Relaxed structures from a DFT study of an adlayer of NH3 on Si-terminated MnP-type RhSi(011) (axes b < a < c)

They can include metastable forms and reference structures, such as a clean host or a free molecule. Learned potentials proposed many of the starting structures, and made any amorphous part.

A slab (H18N6Rh48Si48), relaxed in rev-vdW-DF2 with the first 48 atoms held:
120
Lattice="13.2151 0 0 -5.5688 11.9845 0 0 0 22.5" pbc="T T F"
Si 12.645 1.027 6
Si 5.431 1.414 6
Si 7.949 4.023 6
Si 0.735 4.41 6
Si 3.253 7.019 6
Si 9.255 7.406 6
Si -1.443 10.016 6
Si 4.559 10.403 6
Rh 10.353 0.718 6.726
Rh 1.421 2.201 6.726
Rh 5.657 3.714 6.726
Rh 9.94 5.197 6.726
Rh 0.961 6.71 6.726
Rh 5.244 8.194 6.726
Rh -3.735 9.707 6.726
Rh 0.548 11.19 6.726
Rh 3.475 0.243 6.992
Rh 7.711 1.756 6.992
Rh -1.221 3.239 6.992
Rh 3.015 4.752 6.992
Rh 7.298 6.235 6.992
Rh -1.681 7.748 6.992
Rh 2.602 9.231 6.992
Rh 6.838 10.744 6.992
Si 3.701 2.543 7.718
Si 9.702 2.93 7.718
Si -0.995 5.539 7.718
Si 5.006 5.926 7.718
Si 7.524 8.535 7.718
Si 0.31 8.922 7.718
Si 2.828 11.531 7.718
Si -4.386 11.918 7.718
Si 0.161 2.173 8.795
Si 6.162 2.559 8.795
Si 8.68 5.169 8.795
Si 1.466 5.556 8.795
Si 3.984 8.165 8.795
Si -3.23 8.552 8.795
Si -0.712 11.161 8.795
Si 5.289 11.548 8.795
Rh 6.848 0.35 9.521
Rh 11.084 1.863 9.521
Rh 2.152 3.346 9.521
Rh 6.388 4.859 9.521
Rh -2.544 6.343 9.521
Rh 1.692 7.856 9.521
Rh 5.975 9.339 9.521
Rh -3.004 10.852 9.521
Rh 4.227 1.397 9.721
Rh 8.442 2.925 9.727
Rh -0.469 4.392 9.714
Rh 3.743 5.92 9.734
Rh 8.052 7.389 9.72
Rh -0.951 8.92 9.733
Rh 3.356 10.386 9.729
Rh 7.57 11.916 9.724
Si 9.113 0.714 10.482
Si 1.934 1.079 10.486
Si 4.413 3.714 10.474
Si 10.447 4.082 10.479
Si -0.285 6.714 10.464
Si 5.765 7.069 10.471
Si 8.237 9.706 10.47
Si 1.076 10.058 10.482
Si 5.646 0.42 11.672
Si 11.68 0.794 11.685
Si 0.934 3.418 11.667
Si 6.987 3.792 11.682
Si 9.437 6.424 11.678
Si 2.278 6.778 11.686
Si 4.757 9.419 11.681
Si -2.42 9.769 11.686
Rh 3.335 0.154 12.238
Rh -1.371 3.159 12.213
Rh 7.133 6.158 12.248
Rh 7.71 1.584 12.27
Rh 3.001 4.553 12.3
Rh -1.702 7.55 12.289
Rh 2.451 9.147 12.284
Rh 6.829 10.574 12.257
Rh 4.998 2.592 12.443
Rh 0.292 5.589 12.42
Rh 0.708 1.129 12.514
Rh 9.222 4.131 12.508
Rh 4.511 7.111 12.462
Rh 8.801 8.595 12.455
Rh -0.181 10.102 12.47
Rh 4.118 11.591 12.48
Si 9.934 1.922 13.108
Si 2.711 2.308 13.084
Si 5.242 4.921 13.097
Si -1.992 5.306 13.077
Si 0.542 7.913 13.104
Si 6.51 8.317 13.115
Si -4.16 10.905 13.105
Si 1.824 11.312 13.122
H 5.807 0.222 14.773
H 11.654 1.371 14.767
H 6.645 3.908 14.828
H 1.799 6.713 14.84
H 4.848 9.066 14.78
H -2.524 10.165 14.771
N 10.716 1.763 14.964
N 5.817 4.508 14.978
N 1.035 7.396 14.985
N 5.849 8.877 14.968
N -3.428 10.628 14.967
N 1.18 11.831 14.982
H 6.303 9.767 15.216
H 7.325 0.61 15.36
H 10.841 2.701 15.367
H 0.252 6.918 15.45
H -3.244 11.533 15.419
H 5.1 3.974 15.487
H 6.103 5.341 15.507
H 10.214 1.144 15.615
H 1.383 8.177 15.557
H -3.992 10.018 15.573
H 5.931 8.191 15.73
H 1.092 11.062 15.661

A slab (H18N6Rh48Si48), relaxed in rev-vdW-DF2 with the first 48 atoms held:
120
Lattice="13.2151 0 0 -5.5688 11.9845 0 0 0 22.5" pbc="T T F"
Si 12.645 1.027 6
Si 5.431 1.414 6
Si 7.949 4.023 6
Si 0.735 4.41 6
Si 3.253 7.019 6
Si 9.255 7.406 6
Si -1.443 10.016 6
Si 4.559 10.403 6
Rh 10.353 0.718 6.726
Rh 1.421 2.201 6.726
Rh 5.657 3.714 6.726
Rh 9.94 5.197 6.726
Rh 0.961 6.71 6.726
Rh 5.244 8.194 6.726
Rh -3.735 9.707 6.726
Rh 0.548 11.19 6.726
Rh 3.475 0.243 6.992
Rh 7.711 1.756 6.992
Rh -1.221 3.239 6.992
Rh 3.015 4.752 6.992
Rh 7.298 6.235 6.992
Rh -1.681 7.748 6.992
Rh 2.602 9.231 6.992
Rh 6.838 10.744 6.992
Si 3.701 2.543 7.718
Si 9.702 2.93 7.718
Si -0.995 5.539 7.718
Si 5.006 5.926 7.718
Si 7.524 8.535 7.718
Si 0.31 8.922 7.718
Si 2.828 11.531 7.718
Si -4.386 11.918 7.718
Si 0.161 2.173 8.795
Si 6.162 2.559 8.795
Si 8.68 5.169 8.795
Si 1.466 5.556 8.795
Si 3.984 8.165 8.795
Si -3.23 8.552 8.795
Si -0.712 11.161 8.795
Si 5.289 11.548 8.795
Rh 6.848 0.35 9.521
Rh 11.084 1.863 9.521
Rh 2.152 3.346 9.521
Rh 6.388 4.859 9.521
Rh -2.544 6.343 9.521
Rh 1.692 7.856 9.521
Rh 5.975 9.339 9.521
Rh -3.004 10.852 9.521
Rh 4.228 1.399 9.728
Rh 8.442 2.927 9.72
Rh -0.468 4.394 9.718
Rh 3.745 5.92 9.718
Rh 8.052 7.388 9.729
Rh -0.951 8.919 9.735
Rh 3.355 10.384 9.726
Rh 7.569 11.916 9.726
Si 9.12 0.711 10.469
Si 1.941 1.072 10.481
Si 4.426 3.707 10.484
Si 10.455 4.076 10.479
Si -0.285 6.71 10.47
Si 5.764 7.069 10.466
Si 8.23 9.712 10.472
Si 1.075 10.06 10.483
Si 5.631 0.439 11.678
Si 11.672 0.787 11.686
Si 0.942 3.414 11.675
Si 6.99 3.782 11.678
Si 9.432 6.418 11.682
Si 2.268 6.796 11.674
Si 4.753 9.425 11.685
Si -2.424 9.778 11.68
Rh 7.709 1.58 12.227
Rh -1.364 3.154 12.235
Rh 3.004 4.585 12.238
Rh 3.328 0.16 12.267
Rh 7.117 6.136 12.269
Rh -1.707 7.554 12.287
Rh 2.442 9.159 12.29
Rh 6.83 10.569 12.278
Rh 0.294 5.592 12.445
Rh 4.506 7.122 12.44
Rh 8.802 8.587 12.44
Rh 0.7 1.117 12.485
Rh 4.997 2.613 12.504
Rh 9.227 4.129 12.492
Rh -0.189 10.114 12.465
Rh 4.111 11.592 12.476
Si 9.925 1.918 13.099
Si 2.698 2.319 13.105
Si 5.216 4.927 13.078
Si -1.989 5.308 13.079
Si 0.531 7.923 13.098
Si 6.515 8.321 13.094
Si -4.153 10.906 13.125
Si 1.814 11.325 13.123
H 5.716 0.16 14.744
H -2.673 9.745 14.708
H 11.565 1.312 14.816
H 1.427 3.513 14.832
H 1.826 6.905 14.923
H 4.967 8.959 14.886
N 10.633 1.728 14.98
N 2.229 2.881 14.987
N 0.992 7.508 15.008
N 5.917 8.565 14.997
N -3.389 10.451 14.961
N 1.144 11.948 14.951
H 7.168 0.859 15.175
H 10.758 2.658 15.403
H 3.004 3.427 15.387
H -2.911 11.264 15.372
H 0.235 6.974 15.456
H 5.851 7.659 15.48
H 6.497 9.226 15.528
H 10.088 1.111 15.596
H 1.947 2.119 15.618
H 1.232 8.342 15.559
H -4.042 10.03 15.634
H 1.207 11.289 15.738

A slab (H24N8Rh48Si48), relaxed in rev-vdW-DF2 with the first 48 atoms held:
128
Lattice="13.2151 0 0 -5.5688 11.9845 0 0 0 22.5" pbc="T T F"
Si 12.645 1.027 6
Si 5.431 1.414 6
Si 7.949 4.023 6
Si 0.735 4.41 6
Si 3.253 7.019 6
Si 9.255 7.406 6
Si -1.443 10.016 6
Si 4.559 10.403 6
Rh 10.353 0.718 6.726
Rh 1.421 2.201 6.726
Rh 5.657 3.714 6.726
Rh 9.94 5.197 6.726
Rh 0.961 6.71 6.726
Rh 5.244 8.194 6.726
Rh -3.735 9.707 6.726
Rh 0.548 11.19 6.726
Rh 3.475 0.243 6.992
Rh 7.711 1.756 6.992
Rh -1.221 3.239 6.992
Rh 3.015 4.752 6.992
Rh 7.298 6.235 6.992
Rh -1.681 7.748 6.992
Rh 2.602 9.231 6.992
Rh 6.838 10.744 6.992
Si 3.701 2.543 7.718
Si 9.702 2.93 7.718
Si -0.995 5.539 7.718
Si 5.006 5.926 7.718
Si 7.524 8.535 7.718
Si 0.31 8.922 7.718
Si 2.828 11.531 7.718
Si -4.386 11.918 7.718
Si 0.161 2.173 8.795
Si 6.162 2.559 8.795
Si 8.68 5.169 8.795
Si 1.466 5.556 8.795
Si 3.984 8.165 8.795
Si -3.23 8.552 8.795
Si -0.712 11.161 8.795
Si 5.289 11.548 8.795
Rh 6.848 0.35 9.521
Rh 11.084 1.863 9.521
Rh 2.152 3.346 9.521
Rh 6.388 4.859 9.521
Rh -2.544 6.343 9.521
Rh 1.692 7.856 9.521
Rh 5.975 9.339 9.521
Rh -3.004 10.852 9.521
Rh 4.229 1.399 9.724
Rh 8.442 2.928 9.724
Rh -0.467 4.395 9.724
Rh 3.746 5.924 9.724
Rh 8.052 7.391 9.724
Rh -0.95 8.92 9.724
Rh 3.357 10.387 9.724
Rh 7.569 11.916 9.724
Si 9.109 0.717 10.479
Si 1.944 1.073 10.48
Si 4.413 3.713 10.479
Si 10.463 4.069 10.48
Si -0.283 6.709 10.479
Si 5.767 7.065 10.48
Si 8.236 9.706 10.478
Si 1.071 10.061 10.48
Si 5.63 0.422 11.679
Si 11.662 0.791 11.679
Si 0.934 3.418 11.679
Si 6.967 3.787 11.679
Si 9.453 6.414 11.679
Si 2.271 6.783 11.679
Si 4.757 9.41 11.679
Si -2.425 9.779 11.678
Rh 3.321 0.157 12.268
Rh 7.697 1.58 12.264
Rh -1.375 3.153 12.268
Rh 3.002 4.576 12.264
Rh 7.144 6.149 12.268
Rh -1.694 7.572 12.264
Rh 2.449 9.145 12.268
Rh 6.825 10.569 12.264
Rh 0.69 1.112 12.47
Rh 4.978 2.593 12.466
Rh 9.209 4.108 12.469
Rh 0.282 5.589 12.466
Rh 4.513 7.104 12.47
Rh 8.801 8.585 12.466
Rh -0.183 10.1 12.469
Rh 4.105 11.581 12.466
Si 9.928 1.915 13.121
Si 2.686 2.322 13.121
Si 5.232 4.911 13.12
Si -2.01 5.318 13.12
Si 0.536 7.907 13.12
Si 6.509 8.314 13.12
Si -4.16 10.903 13.121
Si 1.813 11.31 13.12
H 5.78 0.253 14.733
H 11.506 0.937 14.721
H 1.08 3.243 14.734
H 6.813 3.937 14.721
H 9.601 6.241 14.734
H 2.107 6.918 14.722
H 4.904 9.238 14.733
H -2.576 9.934 14.72
N 10.686 1.518 14.974
N 2.015 2.863 14.974
N 5.99 4.515 14.974
N -2.682 5.856 14.974
N 1.295 7.511 14.974
N 5.838 8.856 14.973
N -3.402 10.507 14.974
N 1.141 11.846 14.974
H 7.284 0.618 15.369
H 11.026 2.367 15.445
H 2.584 3.629 15.357
H 6.326 5.364 15.447
H -2.111 6.618 15.363
H 1.648 8.359 15.437
H 6.408 9.621 15.358
H -3.069 11.357 15.448
H 10.074 0.972 15.597
H 5.38 3.965 15.596
H 0.679 6.978 15.604
H -4.01 9.954 15.594
H 1.9 2.107 15.662
H 10.413 5.097 15.659
H 5.721 8.099 15.661
H 1.014 11.085 15.655

A slab (H24N8Rh48Si48), relaxed in rev-vdW-DF2 with the first 48 atoms held:
128
Lattice="13.2151 0 0 -5.5688 11.9845 0 0 0 22.5" pbc="T T F"
Si 12.645 1.027 6
Si 5.431 1.414 6
Si 7.949 4.023 6
Si 0.735 4.41 6
Si 3.253 7.019 6
Si 9.255 7.406 6
Si -1.443 10.016 6
Si 4.559 10.403 6
Rh 10.353 0.718 6.726
Rh 1.421 2.201 6.726
Rh 5.657 3.714 6.726
Rh 9.94 5.197 6.726
Rh 0.961 6.71 6.726
Rh 5.244 8.194 6.726
Rh -3.735 9.707 6.726
Rh 0.548 11.19 6.726
Rh 3.475 0.243 6.992
Rh 7.711 1.756 6.992
Rh -1.221 3.239 6.992
Rh 3.015 4.752 6.992
Rh 7.298 6.235 6.992
Rh -1.681 7.748 6.992
Rh 2.602 9.231 6.992
Rh 6.838 10.744 6.992
Si 3.701 2.543 7.718
Si 9.702 2.93 7.718
Si -0.995 5.539 7.718
Si 5.006 5.926 7.718
Si 7.524 8.535 7.718
Si 0.31 8.922 7.718
Si 2.828 11.531 7.718
Si -4.386 11.918 7.718
Si 0.161 2.173 8.795
Si 6.162 2.559 8.795
Si 8.68 5.169 8.795
Si 1.466 5.556 8.795
Si 3.984 8.165 8.795
Si -3.23 8.552 8.795
Si -0.712 11.161 8.795
Si 5.289 11.548 8.795
Rh 6.848 0.35 9.521
Rh 11.084 1.863 9.521
Rh 2.152 3.346 9.521
Rh 6.388 4.859 9.521
Rh -2.544 6.343 9.521
Rh 1.692 7.856 9.521
Rh 5.975 9.339 9.521
Rh -3.004 10.852 9.521
Rh 4.229 1.399 9.724
Rh 8.442 2.927 9.724
Rh -0.467 4.395 9.724
Rh 3.746 5.923 9.724
Rh 8.053 7.391 9.724
Rh -0.95 8.92 9.724
Rh 3.357 10.387 9.724
Rh 7.569 11.916 9.724
Si 9.109 0.717 10.479
Si 1.944 1.073 10.48
Si 4.413 3.713 10.479
Si 10.463 4.069 10.48
Si -0.283 6.709 10.479
Si 5.767 7.065 10.48
Si 8.236 9.706 10.479
Si 1.071 10.061 10.48
Si 5.631 0.423 11.679
Si 11.663 0.791 11.679
Si 0.934 3.418 11.679
Si 6.967 3.787 11.678
Si 9.454 6.415 11.679
Si 2.271 6.783 11.679
Si 4.758 9.411 11.679
Si -2.425 9.779 11.678
Rh 3.322 0.157 12.266
Rh 7.698 1.581 12.264
Rh -1.374 3.154 12.268
Rh 3.002 4.576 12.264
Rh 7.145 6.15 12.266
Rh -1.694 7.573 12.264
Rh 2.449 9.146 12.268
Rh 6.825 10.569 12.264
Rh 0.69 1.112 12.47
Rh 4.978 2.593 12.467
Rh 9.209 4.109 12.469
Rh 0.283 5.589 12.466
Rh 4.513 7.104 12.47
Rh 8.801 8.585 12.467
Rh -0.182 10.101 12.469
Rh 4.106 11.582 12.466
Si 9.929 1.915 13.121
Si 2.686 2.322 13.121
Si 5.233 4.912 13.121
Si -2.01 5.319 13.121
Si 0.537 7.907 13.121
Si 6.509 8.314 13.121
Si -4.159 10.904 13.121
Si 1.813 11.311 13.121
H 5.791 0.285 14.723
H 11.532 0.974 14.717
H 1.094 3.269 14.729
H 6.805 3.918 14.72
H 9.614 6.277 14.724
H 2.143 6.969 14.716
H 4.917 9.261 14.729
H -2.584 9.914 14.719
N 10.686 1.516 14.975
N 2.014 2.859 14.973
N 6.002 4.522 14.973
N -2.686 5.856 14.972
N 1.295 7.507 14.974
N 5.837 8.851 14.973
N -3.39 10.514 14.973
N 1.137 11.848 14.972
H 7.294 0.598 15.389
H 2.599 3.601 15.379
H 6.37 5.373 15.419
H -2.098 6.59 15.388
H 6.422 9.593 15.379
H -3.027 11.365 15.423
H 10.986 2.364 15.472
H 1.593 8.356 15.474
H 10.09 0.929 15.575
H 1.868 2.094 15.646
H 5.387 4.005 15.617
H 10.37 5.088 15.64
H 0.7 6.918 15.573
H 5.691 8.086 15.646
H -4.003 9.992 15.614
H 0.977 11.08 15.639

A slab (H24N8Rh48Si48), relaxed in rev-vdW-DF2 with the first 48 atoms held:
128
Lattice="13.2151 0 0 -5.5688 11.9845 0 0 0 22.5" pbc="T T F"
Si 12.645 1.027 6
Si 5.431 1.414 6
Si 7.949 4.023 6
Si 0.735 4.41 6
Si 3.253 7.019 6
Si 9.255 7.406 6
Si -1.443 10.016 6
Si 4.559 10.403 6
Rh 10.353 0.718 6.726
Rh 1.421 2.201 6.726
Rh 5.657 3.714 6.726
Rh 9.94 5.197 6.726
Rh 0.961 6.71 6.726
Rh 5.244 8.194 6.726
Rh -3.735 9.707 6.726
Rh 0.548 11.19 6.726
Rh 3.475 0.243 6.992
Rh 7.711 1.756 6.992
Rh -1.221 3.239 6.992
Rh 3.015 4.752 6.992
Rh 7.298 6.235 6.992
Rh -1.681 7.748 6.992
Rh 2.602 9.231 6.992
Rh 6.838 10.744 6.992
Si 3.701 2.543 7.718
Si 9.702 2.93 7.718
Si -0.995 5.539 7.718
Si 5.006 5.926 7.718
Si 7.524 8.535 7.718
Si 0.31 8.922 7.718
Si 2.828 11.531 7.718
Si -4.386 11.918 7.718
Si 0.161 2.173 8.795
Si 6.162 2.559 8.795
Si 8.68 5.169 8.795
Si 1.466 5.556 8.795
Si 3.984 8.165 8.795
Si -3.23 8.552 8.795
Si -0.712 11.161 8.795
Si 5.289 11.548 8.795
Rh 6.848 0.35 9.521
Rh 11.084 1.863 9.521
Rh 2.152 3.346 9.521
Rh 6.388 4.859 9.521
Rh -2.544 6.343 9.521
Rh 1.692 7.856 9.521
Rh 5.975 9.339 9.521
Rh -3.004 10.852 9.521
Rh 4.227 1.399 9.72
Rh 8.444 2.919 9.722
Rh -0.466 4.394 9.735
Rh 3.747 5.926 9.728
Rh 8.049 7.389 9.721
Rh -0.951 8.919 9.726
Rh 3.355 10.387 9.731
Rh 7.567 11.914 9.723
Si 9.134 0.692 10.522
Si 1.945 1.074 10.474
Si 4.41 3.714 10.478
Si 10.464 4.066 10.464
Si -0.285 6.713 10.478
Si 5.756 7.072 10.484
Si 8.242 9.706 10.459
Si 1.065 10.064 10.475
Si 5.619 0.431 11.67
Si 11.668 0.775 11.671
Si 0.932 3.416 11.681
Si 6.947 3.789 11.665
Si 9.459 6.422 11.672
Si 2.279 6.792 11.677
Si 4.746 9.439 11.687
Si -2.411 9.791 11.678
Rh 7.69 1.596 12.245
Rh 7.141 6.153 12.249
Rh 3.321 0.166 12.27
Rh -1.391 3.14 12.292
Rh 3.002 4.585 12.264
Rh -1.687 7.577 12.282
Rh 2.442 9.156 12.255
Rh 6.834 10.546 12.258
Rh 9.195 4.137 12.434
Rh 8.823 8.584 12.437
Rh 0.688 1.111 12.45
Rh 4.971 2.596 12.468
Rh 0.293 5.59 12.459
Rh 4.512 7.135 12.505
Rh -0.18 10.11 12.479
Rh 4.118 11.617 12.599
Si 9.898 1.976 13.076
Si 2.682 2.329 13.124
Si 5.224 4.926 13.123
Si -1.996 5.328 13.089
Si 0.539 7.914 13.122
Si 6.541 8.308 13.092
Si -4.153 10.905 13.115
Si 1.796 11.322 13.093
H 1.014 3.201 14.704
H 2.224 7.149 14.725
H 5.676 10.979 14.666
H 5.951 0.362 14.808
H 6.896 4.201 14.789
H -2.753 9.726 14.77
N 4.66 11.014 14.834
H 9.682 5.934 14.897
N 1.95 2.838 14.964
N 5.905 4.42 14.995
N 10.633 5.541 15
N 1.285 7.514 14.974
H 4.286 10.069 14.978
N -3.377 10.529 14.966
N 1.303 11.904 14.973
N 6.429 8.208 15.15
H -2.791 11.33 15.239
H 7.528 0.649 15.283
H 5.442 3.554 15.309
H 2.49 3.606 15.384
H 7.158 7.531 15.412
H 5.501 7.821 15.38
H 10.565 4.623 15.461
H -2 6.19 15.544
H 0.768 6.784 15.483
H 1.827 2.065 15.631
H 1.407 8.35 15.561
H 4.447 11.624 15.63
H 5.861 5.14 15.729
H 6.573 9.094 15.655
H -4.035 10.277 15.717
H 1.2 11.165 15.684

A slab (H24N8Rh48Si48), relaxed in rev-vdW-DF2 with the first 48 atoms held:
128
Lattice="13.2151 0 0 -5.5688 11.9845 0 0 0 22.5" pbc="T T F"
Si 12.645 1.027 6
Si 5.431 1.414 6
Si 7.949 4.023 6
Si 0.735 4.41 6
Si 3.253 7.019 6
Si 9.255 7.406 6
Si -1.443 10.016 6
Si 4.559 10.403 6
Rh 10.353 0.718 6.726
Rh 1.421 2.201 6.726
Rh 5.657 3.714 6.726
Rh 9.94 5.197 6.726
Rh 0.961 6.71 6.726
Rh 5.244 8.194 6.726
Rh -3.735 9.707 6.726
Rh 0.548 11.19 6.726
Rh 3.475 0.243 6.992
Rh 7.711 1.756 6.992
Rh -1.221 3.239 6.992
Rh 3.015 4.752 6.992
Rh 7.298 6.235 6.992
Rh -1.681 7.748 6.992
Rh 2.602 9.231 6.992
Rh 6.838 10.744 6.992
Si 3.701 2.543 7.718
Si 9.702 2.93 7.718
Si -0.995 5.539 7.718
Si 5.006 5.926 7.718
Si 7.524 8.535 7.718
Si 0.31 8.922 7.718
Si 2.828 11.531 7.718
Si -4.386 11.918 7.718
Si 0.161 2.173 8.795
Si 6.162 2.559 8.795
Si 8.68 5.169 8.795
Si 1.466 5.556 8.795
Si 3.984 8.165 8.795
Si -3.23 8.552 8.795
Si -0.712 11.161 8.795
Si 5.289 11.548 8.795
Rh 6.848 0.35 9.521
Rh 11.084 1.863 9.521
Rh 2.152 3.346 9.521
Rh 6.388 4.859 9.521
Rh -2.544 6.343 9.521
Rh 1.692 7.856 9.521
Rh 5.975 9.339 9.521
Rh -3.004 10.852 9.521
Rh 4.23 1.399 9.724
Rh 8.442 2.927 9.722
Rh -0.467 4.394 9.725
Rh 3.747 5.922 9.728
Rh 8.051 7.391 9.72
Rh -0.951 8.918 9.721
Rh 3.356 10.386 9.718
Rh 7.568 11.914 9.734
Si 9.108 0.717 10.473
Si 1.948 1.071 10.475
Si 4.413 3.71 10.479
Si 10.463 4.068 10.478
Si -0.281 6.709 10.478
Si 5.756 7.074 10.48
Si 8.239 9.707 10.474
Si 1.066 10.066 10.471
Si 5.626 0.426 11.678
Si 11.659 0.783 11.69
Si 0.935 3.421 11.677
Si 6.967 3.78 11.679
Si 9.468 6.415 11.674
Si 2.284 6.789 11.681
Si 4.739 9.421 11.676
Si -2.42 9.783 11.689
Rh 7.157 6.145 12.229
Rh 2.44 9.152 12.24
Rh 3.319 0.162 12.27
Rh 7.694 1.58 12.257
Rh -1.374 3.151 12.267
Rh 3.002 4.581 12.265
Rh -1.684 7.572 12.265
Rh 6.814 10.545 12.289
Rh 8.817 8.589 12.449
Rh 0.683 1.112 12.457
Rh 4.977 2.598 12.478
Rh 9.21 4.114 12.47
Rh 0.292 5.59 12.466
Rh 4.526 7.12 12.506
Rh -0.182 10.106 12.462
Rh 4.103 11.588 12.461
Si 9.915 1.923 13.109
Si 2.682 2.322 13.123
Si 5.229 4.912 13.103
Si -1.999 5.315 13.113
Si 0.544 7.911 13.118
Si 6.528 8.293 13.058
Si -4.153 10.915 13.124
Si 1.808 11.312 13.12
H 5.766 0.277 14.712
H 1.086 3.276 14.726
H 2.04 6.802 14.727
H 11.601 1.36 14.792
H 6.874 4.235 14.789
H 9.64 6.151 14.815
N 10.601 1.544 14.992
N 1.999 2.852 14.973
N 5.969 4.703 14.971
N -2.598 5.854 14.984
N 1.378 7.567 14.955
H -3.215 9.711 15.045
N -3.738 10.598 15.033
N 1.114 11.85 14.97
H 6.46 10.6 15.059
H 1.934 8.389 15.23
H -2.057 6.678 15.28
H 7.26 0.607 15.387
H 10.17 0.7 15.394
H 2.59 3.582 15.392
H 6.155 5.63 15.377
H -3.123 11.344 15.379
H 1.838 2.082 15.637
H 10.532 2.338 15.642
H 5.409 4.123 15.61
H -4.617 10.516 15.604
H 0.956 11.083 15.638
H 10.629 5.121 15.707
H 0.758 7.262 15.718
N 6.737 10.405 16.041
H 6.42 9.445 16.211
H 6.184 11.012 16.653

A slab (H27N9Rh48Si48), relaxed in rev-vdW-DF2 with the first 48 atoms held:
132
Lattice="13.2151 0 0 -5.5688 11.9845 0 0 0 22.5" pbc="T T F"
Si 12.645 1.027 6
Si 5.431 1.414 6
Si 7.949 4.023 6
Si 0.735 4.41 6
Si 3.253 7.019 6
Si 9.255 7.406 6
Si -1.443 10.016 6
Si 4.559 10.403 6
Rh 10.353 0.718 6.726
Rh 1.421 2.201 6.726
Rh 5.657 3.714 6.726
Rh 9.94 5.197 6.726
Rh 0.961 6.71 6.726
Rh 5.244 8.194 6.726
Rh -3.735 9.707 6.726
Rh 0.548 11.19 6.726
Rh 3.475 0.243 6.992
Rh 7.711 1.756 6.992
Rh -1.221 3.239 6.992
Rh 3.015 4.752 6.992
Rh 7.298 6.235 6.992
Rh -1.681 7.748 6.992
Rh 2.602 9.231 6.992
Rh 6.838 10.744 6.992
Si 3.701 2.543 7.718
Si 9.702 2.93 7.718
Si -0.995 5.539 7.718
Si 5.006 5.926 7.718
Si 7.524 8.535 7.718
Si 0.31 8.922 7.718
Si 2.828 11.531 7.718
Si -4.386 11.918 7.718
Si 0.161 2.173 8.795
Si 6.162 2.559 8.795
Si 8.68 5.169 8.795
Si 1.466 5.556 8.795
Si 3.984 8.165 8.795
Si -3.23 8.552 8.795
Si -0.712 11.161 8.795
Si 5.289 11.548 8.795
Rh 6.848 0.35 9.521
Rh 11.084 1.863 9.521
Rh 2.152 3.346 9.521
Rh 6.388 4.859 9.521
Rh -2.544 6.343 9.521
Rh 1.692 7.856 9.521
Rh 5.975 9.339 9.521
Rh -3.004 10.852 9.521
Rh 4.23 1.399 9.722
Rh 8.443 2.926 9.723
Rh -0.465 4.395 9.727
Rh 3.745 5.924 9.722
Rh 8.052 7.39 9.721
Rh -0.949 8.92 9.722
Rh 3.358 10.389 9.727
Rh 7.569 11.917 9.726
Si 9.114 0.711 10.484
Si 1.945 1.073 10.475
Si 4.411 3.714 10.476
Si 10.469 4.065 10.471
Si -0.281 6.71 10.477
Si 5.766 7.068 10.477
Si 8.235 9.707 10.473
Si 1.073 10.061 10.479
Si 5.624 0.42 11.674
Si 11.661 0.791 11.701
Si 0.933 3.424 11.683
Si 6.955 3.789 11.673
Si 9.455 6.426 11.675
Si 2.27 6.787 11.677
Si 4.757 9.419 11.692
Si -2.423 9.781 11.685
Rh 7.687 1.584 12.249
Rh 3.319 0.158 12.261
Rh -1.379 3.153 12.282
Rh 3.001 4.58 12.264
Rh 7.144 6.15 12.26
Rh -1.692 7.575 12.259
Rh 2.451 9.152 12.269
Rh 6.822 10.566 12.265
Rh 9.199 4.124 12.444
Rh 0.689 1.118 12.463
Rh 4.975 2.591 12.465
Rh 0.283 5.593 12.466
Rh 4.512 7.108 12.462
Rh 8.803 8.586 12.459
Rh -0.182 10.104 12.463
Rh 4.108 11.595 12.502
Si 9.896 1.935 13.091
Si 2.688 2.322 13.118
Si 5.23 4.918 13.118
Si -2.011 5.321 13.112
Si 0.538 7.912 13.12
Si 6.518 8.31 13.121
Si -4.155 10.908 13.105
Si 1.809 11.314 13.125
H 5.919 0.482 14.725
H 6.655 3.728 14.721
H 2.08 6.878 14.723
H 1.074 3.163 14.781
H 9.59 6.162 14.781
H 5.021 9.178 14.85
H 6.654 11.395 14.899
N 2.048 2.87 14.98
N 5.999 4.492 14.973
N -2.642 5.895 14.971
N 1.309 7.525 14.974
N 5.892 8.645 15.018
H -3.171 9.66 15.001
N -3.608 10.594 15.012
N 1.102 11.799 14.979
N 10.256 1.932 15.087
H 11.214 2.308 15.166
H -2.127 6.747 15.233
H 2.576 3.699 15.288
H 6.551 5.283 15.333
H -2.895 11.292 15.259
H 1.724 8.369 15.391
H 10.21 0.987 15.492
H 5.642 7.773 15.501
H 0.678 11.003 15.476
H 7.35 0.298 15.582
H 9.592 2.559 15.56
H 0.683 7.052 15.642
H 6.534 9.214 15.59
H 2.044 2.142 15.708
H 5.342 4.143 15.684
H 10.6 5.199 15.73
H -4.42 10.626 15.655
N 6.883 11.42 15.919
H 12.821 0.378 16.093
H 6.005 11.35 16.445
